Relaxed structures: SrSnBr4

In SrSnBr4, a fraction x of the Sn atoms was replaced by Pb. Every composition used one cell of 12 atoms with 2 of these sites, and the atoms and the lattice relaxed.

SrSnBr4 (P2/m), relaxed in r2SCAN+rVV10 (our DFT code):
{"group": "P2/m", "cell": {"a": 6.201, "b": 4.425, "c": 7.695, "beta": 90.25}, "sites": [["Br", "2m", 0.2574, 0, 0.3378], ["Br", "2n", 0.2592, 0.5, 0.8287], ["Sn", "1f", 0, 0.5, 0.5], ["Sr", "1a", 0, 0, 0]]}

SrSnBr4 (P2/m), relaxed in rVV10 (our DFT code):
{"group": "P2/m", "cell": {"a": 6.121, "b": 4.464, "c": 7.757, "beta": 90.21}, "sites": [["Br", "2m", 0.2662, 0, 0.3357], ["Br", "2n", 0.2665, 0.5, 0.8307], ["Sn", "1f", 0, 0.5, 0.5], ["Sr", "1a", 0, 0, 0]]}

SrSnBr4 (P2/m), relaxed in LDA (SIESTA):
{"group": "P2/m", "cell": {"a": 5.743, "b": 4.333, "c": 7.575, "beta": 90.45}, "sites": [["Br", "2m", 0.276, 0, 0.3361], ["Br", "2n", 0.2783, 0.5, 0.8303], ["Sn", "1f", 0, 0.5, 0.5], ["Sr", "1a", 0, 0, 0]]}

Sr2SnPbBr8 (C2/m), relaxed in rVV10 (our DFT code):
{"group": "C2/m", "cell": {"a": 12.234, "b": 8.97, "c": 9.889, "beta": 128.03}, "sites": [["Br", "4i", 0.0324, 0.5, 0.8306], ["Br", "4i", 0.0338, 0, 0.8347], ["Br", "8j", 0.2169, 0.2531, 0.6661], ["Pb", "2c", 0, 0, 0.5], ["Sn", "2d", 0, 0.5, 0.5], ["Sr", "4e", 0.25, 0.25, 0]]}

Sr2SnPbBr8 (C2/m), relaxed in LDA (SIESTA):
{"group": "C2/m", "cell": {"a": 11.464, "b": 8.71, "c": 9.502, "beta": 126.83}, "sites": [["Br", "4i", 0.026, 0.5, 0.8297], ["Br", "4i", 0.0275, 0, 0.834], ["Br", "8j", 0.2221, 0.2533, 0.6662], ["Pb", "2c", 0, 0, 0.5], ["Sn", "2d", 0, 0.5, 0.5], ["Sr", "4e", 0.25, 0.25, 0]]}

SrPbBr4 (P2/m), relaxed in r2SCAN+rVV10 (our DFT code):
{"group": "P2/m", "cell": {"a": 6.193, "b": 4.473, "c": 7.765, "beta": 90.15}, "sites": [["Br", "2m", 0.2603, 0, 0.3337], ["Br", "2n", 0.2589, 0.5, 0.8328], ["Pb", "1f", 0, 0.5, 0.5], ["Sr", "1a", 0, 0, 0]]}

SrPbBr4 (P2/m), relaxed in rVV10 (our DFT code):
{"group": "P2/m", "cell": {"a": 6.112, "b": 4.506, "c": 7.822, "beta": 90.15}, "sites": [["Br", "2m", 0.2693, 0, 0.3321], ["Br", "2n", 0.2663, 0.5, 0.8345], ["Pb", "1f", 0, 0.5, 0.5], ["Sr", "1a", 0, 0, 0]]}

SrPbBr4 (P2/m), relaxed in LDA (SIESTA):
{"group": "P2/m", "cell": {"a": 5.728, "b": 4.379, "c": 7.632, "beta": 90.32}, "sites": [["Br", "2m", 0.2799, 0, 0.3325], ["Br", "2n", 0.2781, 0.5, 0.8342], ["Pb", "1f", 0, 0.5, 0.5], ["Sr", "1a", 0, 0, 0]]}
